Relaxed structures from a DFT study of interstitial O in amorphous In-Zn oxide (In:Zn = 2:1)

They can include metastable forms and reference structures, such as a clean host or a free molecule. Learned potentials proposed many of the starting structures, and made any amorphous part.

A periodic cell (In48O97Zn24), relaxed in r2SCAN:
169
Lattice="12.9793 0 0 0 12.9793 0 0 0 12.9793" pbc="T T T"
O 10.539 5.19 0.071
In 7.396 1.613 0.278
Zn 10.317 3.281 0.415
In 12.574 10.969 0.397
O 0.322 1.731 0.546
In 4.273 7.602 0.532
In 10.306 8.644 0.524
O 10.915 12.441 0.549
O 4.742 5.587 0.668
O 2.181 6.992 0.651
O 8.949 10.425 0.708
Zn 7.636 6.76 0.805
O 12.067 7.269 0.788
Zn 7.11 9.906 0.826
O 5.299 1.366 0.905
O 8.515 3.112 1.081
In 2.67 4.893 1.079
O 6.285 8.167 1.076
O 3.969 9.634 1.135
Zn 1.878 0.538 1.282
O 7.738 0.102 1.727
O 11.42 9.865 1.844
In 5.662 12.364 1.826
Zn 0.685 7.346 1.94
O 9.25 7.383 1.891
O 0.755 11.983 1.893
In 0.268 3.19 2.015
In 2.283 10.475 2.001
O 11.195 3.73 2.194
In 10.854 5.933 2.17
In 9.688 11.922 2.22
O 3.496 12.426 2.227
O 2.105 2.053 2.524
O 1.009 5.156 2.539
O 7.244 5.717 2.556
Zn 8.337 4.124 2.686
O 6.437 10.578 2.698
In 4.204 2.016 2.752
O 3.838 4.084 2.787
In 5.248 5.555 2.847
O 3.965 7.237 2.943
In 5.082 9.035 2.937
O 1.136 8.952 3.036
O 9.878 0.835 3.368
Zn 12.783 12.768 3.433
O 12.103 7.078 3.522
O 5.67 0.717 3.601
O 12.671 1.788 3.619
In 7.751 0.926 3.812
In 11.986 9.322 3.755
O 9.619 5.403 3.911
In 8.37 7.122 3.917
O 11.397 11.532 3.926
In 10.752 2.602 4.017
O 3.488 10.153 3.954
O 8.562 11.745 4.037
Zn 3.2 12.346 4.117
Zn 2.559 8.146 4.238
O 8.265 2.98 4.257
O 6.484 8.162 4.302
In 0.373 5.659 4.483
In 7.489 10.095 4.539
O 9.229 8.914 4.723
O 3.529 2.016 4.846
In 1.379 2.06 4.842
O 1.289 12.851 4.76
O 5.574 4.822 4.872
O 11.88 4.186 5.044
In 10.108 12.464 5.31
O 1.62 4.195 5.388
In 3.715 4.05 5.538
Zn 7.417 4.279 5.455
O 1.396 7.145 5.624
O 7.675 6.22 5.845
O 3.947 8.128 5.763
O 11.999 9.358 5.824
O 10.718 1.447 5.93
In 5.609 6.824 5.921
O 8.015 0.587 5.992
In 10.326 5.127 5.987
O 3.522 12.246 6.015
In 4.018 10.195 6.065
O 6.186 10.634 6.087
Zn 4.107 1.132 6.482
In 10.11 9.183 6.676
In 1.354 11.978 6.65
O 10.206 6.997 6.835
Zn 0.437 8.516 6.752
Zn 6.677 12.465 6.815
O 1.866 9.963 6.95
O 0.816 2.185 7.027
O 8.795 3.966 6.958
O 4.093 5.598 6.96
Zn 2.82 7.055 7.02
O 9.744 11.287 7.015
In 9.099 1.933 7.222
Zn 0.618 4.244 7.174
Zn 12.096 1.36 7.308
O 3.573 2.86 7.34
Zn 8.102 7.016 7.572
O 12.555 12.46 7.575
O 5.372 0.621 7.793
O 11.793 4.719 7.839
O 6.022 7.485 7.878
O 8.405 8.962 7.925
In 6.422 9.577 8.104
O 4.369 10.233 8.197
O 2.512 12.638 8.421
O 0.065 7.614 8.452
O 6.329 3.743 8.583
O 6.827 11.564 8.63
O 10.806 1.934 8.679
In 4.239 4.375 8.723
O 1.898 4.754 8.677
In 11.137 6.626 8.667
In 2.063 2.332 8.804
Zn 8.073 4.484 8.832
In 8.903 11.797 8.835
O 8.152 1.048 8.918
O 2.939 7.724 8.896
In 2.465 9.783 9.051
In 4.579 12.124 9.139
O 8.79 6.313 9.305
O 10.597 8.625 9.294
In 6.135 1.859 9.408
Zn 1.396 6.476 9.41
O 1.7 0.256 9.508
In 12.584 12.281 9.629
In 11.562 3.589 9.735
O 0.609 10.401 9.728
In 4.902 7.536 9.856
O 3.894 2.469 9.96
O 10.506 12.476 10.117
O 0.469 2.674 10.184
O 9.265 3.714 10.2
In 8.591 8.564 10.174
O 6.464 8.847 10.185
In 12.332 8.899 10.334
O 4.68 5.564 10.377
In 9.5 1.554 10.478
O 11.435 5.562 10.502
O 8.434 10.709 10.636
O 3.395 11.034 10.638
O 5.516 0.208 10.677
O 0.639 7.366 11.107
Zn 6.927 11.936 11.3
In 9.255 5.565 11.391
Zn 1.945 11.984 11.536
O 6.305 2.668 11.604
O 3.85 8.379 11.587
O 0.012 12.418 11.677
O 8.361 0.34 11.831
O 10.939 2.308 11.814
O 9.26 7.678 11.931
In 4.384 1.618 11.958
In 1.473 2.634 11.993
In 5.584 4.606 11.985
O 11.34 9.891 11.962
In 9.795 11.518 11.985
Zn 1.885 8.382 12.211
Zn 4.413 10.237 12.15
O 7.365 5.607 12.268
In 12.5 5.891 12.289
O 2.567 0.678 12.371
Zn 11.927 0.85 12.572
O 3.362 3.44 12.609
O 5.95 11.228 12.841
O 1.503 10.172 12.887
O 0.774 4.394 12.967

A periodic cell (In48O97Zn24), relaxed in HSE06:
169
Lattice="12.9793 0 0 0 12.9793 0 0 0 12.9793" pbc="T T T"
O 10.533 5.181 0.069
In 7.381 1.618 0.274
Zn 10.304 3.28 0.422
In 12.577 10.959 0.405
In 4.282 7.598 0.527
In 10.312 8.639 0.534
O 0.328 1.734 0.558
O 4.749 5.594 0.626
O 10.913 12.424 0.559
O 2.193 6.983 0.652
O 8.967 10.435 0.728
Zn 7.638 6.769 0.809
O 12.059 7.239 0.782
Zn 7.116 9.922 0.83
O 5.291 1.356 0.892
In 2.675 4.892 1.041
O 8.501 3.1 1.08
O 6.285 8.178 1.068
O 3.963 9.616 1.131
Zn 1.895 0.529 1.282
O 7.722 0.122 1.734
O 11.48 9.809 1.829
In 5.65 12.372 1.817
Zn 0.68 7.337 1.928
O 9.259 7.376 1.9
O 0.762 11.969 1.893
In 0.288 3.186 2.021
In 2.284 10.46 1.987
O 11.213 3.729 2.205
In 10.848 5.925 2.173
In 9.643 11.986 2.209
O 3.496 12.383 2.215
O 1.04 5.119 2.548
O 2.118 2.02 2.551
O 7.22 5.724 2.561
O 3.869 4.067 2.687
Zn 8.303 4.115 2.682
O 6.417 10.588 2.692
In 4.209 2.027 2.759
In 5.229 5.556 2.834
O 3.975 7.24 2.932
In 5.081 9.034 2.922
O 1.15 8.947 3.03
O 9.842 0.88 3.382
Zn 12.797 12.754 3.443
O 12.126 7.054 3.502
O 5.651 0.713 3.583
O 12.697 1.792 3.629
In 12.021 9.315 3.731
In 7.721 0.947 3.825
O 9.6 5.409 3.912
In 8.343 7.115 3.91
O 11.367 11.549 3.897
In 10.799 2.596 4.021
O 3.499 10.141 3.962
O 8.544 11.758 4.028
Zn 3.195 12.317 4.107
O 8.138 2.993 4.246
Zn 2.571 8.148 4.242
O 6.471 8.172 4.292
In 0.382 5.646 4.471
In 7.465 10.109 4.52
O 9.169 8.907 4.723
In 1.407 2.057 4.84
O 1.295 12.853 4.779
O 3.548 2.063 4.863
O 5.505 4.872 4.871
O 11.859 4.207 5.048
In 10.085 12.467 5.293
O 1.619 4.194 5.39
Zn 7.372 4.293 5.458
In 3.701 4.066 5.606
O 1.399 7.135 5.619
O 7.651 6.222 5.849
O 3.946 8.136 5.774
O 11.974 9.324 5.784
O 10.718 1.432 5.926
In 5.6 6.843 5.921
O 8.02 0.593 5.994
In 10.3 5.137 5.981
O 3.528 12.244 6.007
In 4.034 10.199 6.068
O 6.194 10.633 6.089
Zn 4.104 1.133 6.489
In 10.082 9.18 6.625
Zn 0.428 8.518 6.738
In 1.378 11.988 6.663
O 10.196 6.998 6.838
Zn 6.688 12.468 6.831
O 8.795 3.953 6.946
O 0.823 2.188 7.028
O 4.109 5.604 7.01
Zn 2.827 7.058 7.026
O 1.865 9.974 6.951
O 9.758 11.286 7.004
In 9.112 1.929 7.221
Zn 0.605 4.242 7.178
Zn 12.103 1.345 7.306
O 3.575 2.859 7.367
Zn 8.097 7.032 7.58
O 12.589 12.457 7.598
O 5.369 0.612 7.804
O 11.78 4.728 7.843
O 6.022 7.522 7.86
O 8.429 8.977 7.939
In 6.441 9.591 8.11
O 4.38 10.251 8.197
O 0.057 7.614 8.442
O 2.508 12.619 8.446
O 6.335 3.722 8.61
O 6.857 11.566 8.633
O 10.81 1.936 8.675
O 1.893 4.757 8.678
In 11.138 6.631 8.662
In 2.052 2.362 8.819
In 4.255 4.362 8.751
Zn 8.092 4.463 8.836
In 8.928 11.777 8.834
O 8.168 1.053 8.919
O 2.94 7.747 8.904
In 2.469 9.8 9.039
In 4.575 12.128 9.147
O 8.781 6.302 9.306
O 10.602 8.585 9.35
In 6.142 1.845 9.41
Zn 1.39 6.488 9.408
O 1.71 0.268 9.479
In 12.595 12.259 9.637
In 11.552 3.595 9.719
O 0.61 10.383 9.73
In 4.904 7.549 9.842
O 3.885 2.483 9.963
O 10.515 12.461 10.113
O 0.461 2.695 10.19
O 9.288 3.708 10.208
In 8.599 8.564 10.187
O 6.479 8.832 10.169
O 4.727 5.579 10.364
In 12.335 8.893 10.351
In 9.515 1.543 10.476
O 11.439 5.558 10.497
O 8.451 10.71 10.641
O 3.395 11.03 10.633
O 5.509 0.221 10.671
O 0.627 7.365 11.113
Zn 6.937 11.958 11.306
In 9.274 5.575 11.383
Zn 1.95 11.986 11.542
O 6.285 2.683 11.618
O 3.866 8.368 11.588
O 0.012 12.408 11.676
O 8.364 0.351 11.835
O 10.925 2.277 11.832
O 9.26 7.686 11.944
In 4.369 1.647 11.957
In 1.447 2.635 11.999
In 5.634 4.636 11.968
O 11.344 9.893 11.973
In 9.806 11.507 11.988
Zn 1.897 8.368 12.211
Zn 4.416 10.23 12.151
O 7.404 5.604 12.273
In 12.486 5.877 12.286
O 2.567 0.683 12.364
Zn 11.932 0.838 12.59
O 3.314 3.432 12.595
O 5.953 11.231 12.837
O 1.5 10.163 12.891
O 0.761 4.398 12.967

A periodic cell (In48O97Zn24, charge -1, net moment 1 μB), relaxed in r2SCAN:
169
Lattice="12.9793 0 0 0 12.9793 0 0 0 12.9793" pbc="T T T"
O 10.554 5.067 0.019
In 7.367 1.567 0.236
O 0.744 4.344 0.154
Zn 10.302 3.184 0.417
In 4.296 7.562 0.441
O 0.405 1.716 0.471
O 2.235 6.903 0.502
In 12.515 10.926 0.497
O 4.743 5.547 0.605
In 10.307 8.575 0.59
O 10.867 12.456 0.637
Zn 7.633 6.751 0.743
O 12.078 7.1 0.791
Zn 7.138 9.9 0.773
O 8.98 10.41 0.824
O 5.271 1.345 0.911
O 8.485 3.08 1.039
In 2.697 4.821 0.971
O 6.29 8.157 1.014
O 3.959 9.58 1.068
Zn 1.895 0.487 1.235
O 7.655 0.113 1.748
In 5.59 12.289 1.711
Zn 0.778 7.156 1.807
O 9.275 7.252 1.925
O 11.478 9.729 1.889
O 0.745 11.92 1.934
In 0.352 3.164 1.975
In 2.27 10.392 1.994
In 10.835 5.793 2.128
O 3.443 12.28 2.12
O 11.265 3.673 2.174
In 9.57 12.038 2.276
O 7.181 5.719 2.503
O 2.139 1.956 2.563
O 3.841 4.028 2.636
O 1.07 5.211 2.585
O 6.41 10.546 2.638
Zn 8.134 3.99 2.674
In 4.255 2.012 2.777
In 5.191 5.529 2.823
O 3.93 7.218 2.897
In 5.065 8.996 2.86
O 1.151 8.748 2.964
O 9.609 1.117 3.475
Zn 12.795 12.707 3.475
O 5.445 0.445 3.609
O 12.709 1.769 3.589
O 11.873 6.908 3.657
In 12.054 9.045 3.683
O 11.191 11.736 3.796
In 7.501 0.928 3.874
O 9.459 5.107 3.925
In 8.295 7.024 3.869
O 3.478 10.098 3.937
In 10.876 2.638 4.034
O 7.175 3.003 4.038
Zn 3.331 12.309 4.039
O 8.42 11.824 4.08
Zn 2.577 8.1 4.227
O 6.419 8.17 4.291
In 0.365 5.66 4.496
O 9.127 8.88 4.546
In 7.4 10.111 4.507
In 1.447 2.01 4.792
O 1.304 12.826 4.774
O 3.608 2.11 4.865
O 5.349 5.042 4.905
O 11.883 4.197 5.136
In 9.992 12.597 5.293
O 1.583 4.176 5.393
Zn 7.255 4.304 5.432
O 1.333 7.178 5.636
In 3.645 4.104 5.654
O 12 9.362 5.691
O 7.603 6.237 5.827
O 3.865 8.155 5.809
In 5.534 6.904 5.929
O 3.569 12.267 5.941
O 8.019 0.657 6.031
O 10.719 1.516 5.968
In 10.26 5.146 5.987
In 4.032 10.227 6.076
O 6.207 10.66 6.153
Zn 4.268 1.112 6.383
In 10.047 9.188 6.396
Zn 0.416 8.617 6.746
In 1.435 12.076 6.723
O 10.118 7.066 6.773
O 8.687 3.987 6.888
O 9.86 11.241 6.893
O 0.794 2.155 6.958
Zn 2.723 7.081 7.041
O 1.857 10.019 6.977
Zn 6.87 12.478 7.039
Zn 0.416 4.128 7.108
O 3.971 5.613 7.136
Zn 12.079 1.322 7.348
In 9.103 1.988 7.283
O 3.576 2.823 7.359
Zn 8.027 7.109 7.534
O 12.617 12.488 7.697
O 5.398 0.574 7.807
O 11.658 4.851 7.817
O 8.412 9.066 7.845
O 5.976 7.583 7.858
In 6.416 9.682 8.164
O 4.364 10.322 8.228
O 12.912 7.758 8.448
O 2.416 12.793 8.485
O 1.681 4.787 8.636
In 10.995 6.82 8.642
In 2.144 1.895 8.656
O 10.838 2.017 8.709
O 6.241 3.807 8.674
O 7.183 11.569 8.748
In 4.141 4.29 8.81
Zn 8.01 4.499 8.841
O 2.824 7.741 8.904
In 9.28 11.107 8.868
O 8.082 1.324 8.953
In 2.417 9.807 9.069
In 4.319 12.25 9.153
O 8.639 6.407 9.277
In 6.114 1.865 9.432
Zn 1.21 6.522 9.415
O 10.451 8.846 9.395
In 11.439 3.788 9.709
In 4.821 7.514 9.778
O 0.604 10.5 9.804
In 12.725 12.53 9.765
O 3.84 2.373 9.934
O 0.636 1.56 10.061
O 10.537 12.366 10.111
O 9.269 3.755 10.178
O 6.385 8.834 10.192
In 8.458 8.429 10.322
In 9.542 1.448 10.424
O 4.545 5.569 10.399
In 12.274 9.02 10.366
O 11.136 5.882 10.491
O 5.471 0.167 10.639
O 0.338 4.295 10.552
O 3.338 10.993 10.657
O 8.473 10.532 10.787
Zn 6.957 11.89 11.044
O 0.55 7.427 11.086
In 9.21 5.527 11.428
O 3.838 8.372 11.522
O 6.232 2.617 11.607
O 8.348 0.285 11.8
O 10.923 2.214 11.814
In 1.298 2.703 11.762
Zn 1.904 11.744 11.755
O 12.96 12.3 11.828
In 5.544 4.561 11.925
In 4.3 1.548 11.965
O 9.076 7.624 12.124
Zn 1.886 8.344 12.149
O 11.287 9.842 12.067
Zn 4.487 10.201 12.072
In 9.773 11.509 12.065
O 7.302 5.571 12.21
In 12.506 5.775 12.152
O 2.602 0.471 12.363
O 3.245 3.376 12.459
Zn 11.942 0.807 12.649
O 6.006 11.202 12.739
O 1.444 10.079 12.928

A periodic cell (In48O97Zn24, charge -1, net moment 1 μB), relaxed in HSE06:
169
Lattice="12.9793 0 0 0 12.9793 0 0 0 12.9793" pbc="T T T"
O 10.557 5.058 0.005
In 7.352 1.565 0.241
O 0.73 4.379 0.183
Zn 10.273 3.186 0.431
In 4.314 7.537 0.433
O 0.431 1.729 0.461
O 2.269 6.867 0.476
In 12.516 10.914 0.519
O 4.757 5.524 0.554
In 10.307 8.584 0.613
O 10.865 12.428 0.65
Zn 7.635 6.761 0.759
O 12.08 7.078 0.795
Zn 7.135 9.918 0.786
O 8.985 10.414 0.842
O 5.266 1.341 0.902
In 2.719 4.788 0.915
O 8.45 3.085 1.041
O 6.288 8.162 1.011
O 3.948 9.546 1.06
Zn 1.917 0.478 1.231
In 5.583 12.307 1.721
O 7.654 0.123 1.753
Zn 0.81 7.084 1.775
O 9.285 7.237 1.928
O 11.495 9.709 1.911
O 0.757 11.898 1.948
In 0.369 3.167 1.974
In 2.277 10.371 1.982
In 10.839 5.783 2.114
O 11.277 3.68 2.189
O 3.457 12.238 2.156
In 9.552 12.067 2.281
O 7.157 5.727 2.515
O 2.148 1.929 2.582
O 3.872 4.001 2.55
O 1.107 5.184 2.607
O 6.382 10.554 2.639
Zn 8.114 3.991 2.684
In 4.253 2.005 2.786
In 5.174 5.511 2.821
In 5.06 8.989 2.842
O 3.948 7.204 2.876
O 1.174 8.698 2.929
O 9.578 1.187 3.493
Zn 12.798 12.715 3.475
O 5.464 0.482 3.6
O 12.729 1.797 3.598
In 12.118 8.947 3.646
O 11.878 6.853 3.658
O 11.149 11.833 3.773
In 7.498 0.959 3.881
O 9.446 5.127 3.935
In 8.276 7.026 3.861
O 3.464 10.058 3.938
O 7.142 3.024 4.049
Zn 3.265 12.285 4.046
In 10.9 2.64 4.051
O 8.401 11.845 4.084
Zn 2.592 8.088 4.218
O 6.403 8.178 4.279
In 0.383 5.642 4.492
O 9.075 8.884 4.525
In 7.377 10.127 4.486
In 1.459 2.008 4.799
O 1.286 12.834 4.808
O 3.606 2.128 4.882
O 5.288 5.065 4.91
O 11.878 4.207 5.168
In 9.966 12.616 5.295
O 1.579 4.164 5.398
Zn 7.25 4.315 5.438
O 1.33 7.172 5.634
O 11.99 9.343 5.625
In 3.625 4.103 5.699
O 7.58 6.239 5.82
O 3.866 8.154 5.812
In 5.532 6.92 5.908
O 3.565 12.25 5.929
O 8.032 0.677 6.04
O 10.728 1.506 5.986
In 10.245 5.178 5.974
In 4.043 10.222 6.068
O 6.201 10.656 6.135
In 10.036 9.215 6.327
Zn 4.265 1.095 6.39
O 10.113 7.097 6.745
Zn 0.398 8.631 6.725
In 1.447 12.079 6.744
O 8.706 3.99 6.883
O 9.903 11.245 6.888
O 0.797 2.158 6.98
Zn 2.736 7.086 7.039
O 1.85 10.027 6.981
Zn 6.887 12.478 7.036
Zn 0.32 4.1 7.058
O 3.947 5.591 7.185
In 9.118 1.998 7.291
Zn 12.083 1.303 7.374
O 3.577 2.821 7.38
Zn 8.015 7.143 7.519
O 12.66 12.492 7.748
O 5.414 0.564 7.81
O 11.608 4.902 7.804
O 5.958 7.601 7.832
O 8.419 9.084 7.788
In 6.432 9.689 8.145
O 4.377 10.322 8.21
O 12.866 7.807 8.441
O 2.469 12.805 8.459
O 1.597 4.839 8.617
In 10.953 6.883 8.624
In 2.164 1.883 8.67
O 10.846 2.044 8.724
O 6.293 3.764 8.676
O 7.233 11.554 8.718
In 4.24 4.253 8.811
Zn 8.044 4.509 8.837
O 2.814 7.758 8.905
In 9.311 11.065 8.864
O 8.117 1.355 8.973
In 2.418 9.819 9.054
In 4.341 12.234 9.152
O 8.632 6.442 9.261
In 6.141 1.832 9.447
Zn 1.169 6.596 9.407
O 10.426 8.908 9.414
In 11.383 3.861 9.667
In 4.82 7.519 9.758
O 0.612 10.492 9.824
In 12.729 12.52 9.804
O 3.88 2.368 9.922
O 0.701 1.526 10.093
O 10.544 12.35 10.116
O 9.289 3.794 10.197
O 6.396 8.821 10.153
In 8.45 8.446 10.347
In 9.574 1.428 10.435
O 4.623 5.562 10.367
In 12.257 9.038 10.382
O 11.114 5.977 10.475
O 5.478 0.157 10.63
O 0.222 4.299 10.559
O 3.348 10.962 10.629
O 8.472 10.543 10.797
O 0.529 7.45 11.092
Zn 6.966 11.9 11.083
In 9.237 5.569 11.43
O 3.864 8.345 11.521
O 6.209 2.62 11.619
In 1.191 2.782 11.744
O 8.349 0.291 11.812
Zn 1.912 11.695 11.762
O 10.885 2.155 11.872
In 5.626 4.582 11.899
O 12.968 12.283 11.851
In 4.264 1.552 11.962
In 12.485 5.77 12.131
O 9.087 7.654 12.134
O 11.288 9.842 12.09
Zn 4.481 10.194 12.079
In 9.774 11.502 12.076
O 7.347 5.596 12.209
Zn 1.902 8.325 12.15
O 2.716 0.317 12.438
O 3.144 3.318 12.424
Zn 11.955 0.787 12.692
O 5.996 11.202 12.755
O 1.432 10.051 12.943

A periodic cell (In48O97Zn24, charge -2), relaxed in r2SCAN:
169
Lattice="12.9793 0 0 0 12.9793 0 0 0 12.9793" pbc="T T T"
O 10.523 5.075 0.009
In 7.357 1.579 0.221
O 0.739 4.376 0.223
Zn 10.286 3.19 0.417
In 4.3 7.549 0.426
O 0.418 1.721 0.46
O 2.248 6.894 0.498
In 12.526 10.922 0.526
O 4.744 5.526 0.562
In 10.325 8.572 0.602
Zn 7.649 6.753 0.727
O 10.87 12.437 0.658
O 12.084 7.086 0.8
Zn 7.156 9.879 0.76
O 8.991 10.403 0.838
O 5.27 1.346 0.906
O 8.462 3.094 1.027
In 2.702 4.807 0.962
O 6.293 8.146 1.001
O 3.965 9.57 1.064
Zn 1.893 0.474 1.244
In 5.615 12.272 1.629
O 7.659 0.118 1.737
Zn 0.797 7.122 1.81
O 9.287 7.255 1.932
O 11.502 9.711 1.908
In 0.359 3.165 1.986
In 2.297 10.397 2.032
O 0.758 11.911 1.977
In 10.837 5.79 2.131
O 3.49 12.259 2.126
O 11.254 3.679 2.162
In 9.569 12.027 2.287
O 7.2 5.72 2.467
O 2.129 1.933 2.571
O 3.86 3.994 2.594
O 1.098 5.225 2.616
O 6.419 10.542 2.616
Zn 8.137 3.987 2.673
In 4.232 1.971 2.755
In 5.208 5.502 2.769
In 5.081 8.974 2.839
O 3.947 7.191 2.88
O 1.195 8.717 2.988
O 9.614 1.113 3.471
Zn 12.784 12.719 3.5
O 5.458 0.392 3.596
O 12.703 1.795 3.566
O 11.865 6.886 3.674
In 12.101 9.005 3.685
O 11.175 11.738 3.792
In 7.51 0.913 3.869
O 9.443 5.102 3.934
In 8.293 7.024 3.864
O 3.552 10.088 3.939
In 10.87 2.641 4.028
O 7.199 2.979 4.035
Zn 3.732 12.241 4.029
O 8.411 11.829 4.091
Zn 2.594 8.017 4.253
O 6.418 8.169 4.285
In 0.361 5.622 4.513
O 9.114 8.894 4.519
In 7.38 10.117 4.505
In 1.436 2.014 4.82
O 3.631 2.069 4.849
O 5.399 5.017 4.818
O 1.117 12.913 4.918
O 11.869 4.187 5.116
In 9.999 12.607 5.299
O 1.634 4.144 5.353
Zn 7.273 4.314 5.407
In 3.706 4.069 5.604
O 1.312 7.121 5.663
O 12.026 9.353 5.685
O 7.602 6.246 5.816
O 3.806 8.094 5.837
In 5.521 6.893 5.908
O 3.541 12.232 5.912
O 8.022 0.661 6.035
O 10.719 1.525 5.975
In 10.276 5.153 5.994
In 3.983 10.164 6.103
O 6.181 10.675 6.14
In 10.055 9.209 6.348
Zn 4.222 1.078 6.407
O 10.116 7.088 6.749
Zn 0.442 8.582 6.745
In 1.401 12.055 6.742
O 8.686 4.001 6.892
O 9.897 11.25 6.892
O 0.777 2.247 7.038
O 4.175 5.581 7.038
O 1.843 10.015 6.985
Zn 6.878 12.484 7.049
Zn 2.662 6.809 7.114
Zn 0.554 4.226 7.201
In 9.096 1.998 7.286
O 3.567 2.808 7.341
Zn 12.087 1.356 7.358
Zn 8.012 7.137 7.513
O 5.393 0.561 7.808
O 11.677 4.91 7.799
O 5.985 7.622 7.834
O 8.418 9.088 7.787
O 12.61 12.525 7.754
In 6.427 9.7 8.142
O 4.37 10.321 8.228
O 1.865 5.132 8.352
O 12.885 7.827 8.48
O 2.439 12.782 8.461
In 10.979 6.879 8.62
In 2.15 1.866 8.665
O 10.818 2.038 8.714
O 6.207 3.842 8.722
O 7.227 11.569 8.745
In 4.069 4.338 8.764
Zn 7.979 4.523 8.835
O 2.844 7.762 8.895
In 9.328 11.046 8.874
O 8.056 1.368 8.96
In 2.412 9.792 9.071
In 4.323 12.234 9.162
O 8.605 6.445 9.265
In 6.074 1.889 9.425
O 10.419 8.929 9.401
Zn 1.189 6.535 9.457
In 11.387 3.851 9.665
In 4.813 7.537 9.747
O 0.618 10.516 9.841
In 12.72 12.541 9.808
O 3.836 2.385 9.92
O 0.675 1.539 10.101
O 10.532 12.363 10.127
O 9.258 3.788 10.17
O 6.374 8.858 10.182
In 8.432 8.435 10.344
In 9.532 1.444 10.42
O 4.511 5.591 10.376
In 12.268 9.032 10.369
O 11.082 5.999 10.481
O 5.466 0.174 10.637
O 0.162 4.299 10.639
O 3.343 10.973 10.648
O 8.469 10.532 10.806
Zn 6.966 11.899 11.008
O 0.54 7.437 11.101
In 9.2 5.556 11.414
O 3.839 8.369 11.522
O 6.202 2.619 11.61
O 8.332 0.281 11.798
In 1.191 2.797 11.754
Zn 1.904 11.695 11.768
O 10.864 2.159 11.86
In 5.551 4.577 11.856
O 12.965 12.293 11.865
In 4.252 1.553 11.96
In 12.472 5.755 12.139
O 11.293 9.841 12.083
Zn 4.492 10.19 12.063
In 9.773 11.512 12.076
O 7.288 5.603 12.169
O 9.048 7.649 12.154
Zn 1.884 8.339 12.161
O 2.691 0.33 12.445
O 3.173 3.349 12.436
Zn 11.939 0.8 12.683
O 6.027 11.179 12.712
O 1.444 10.061 12.965
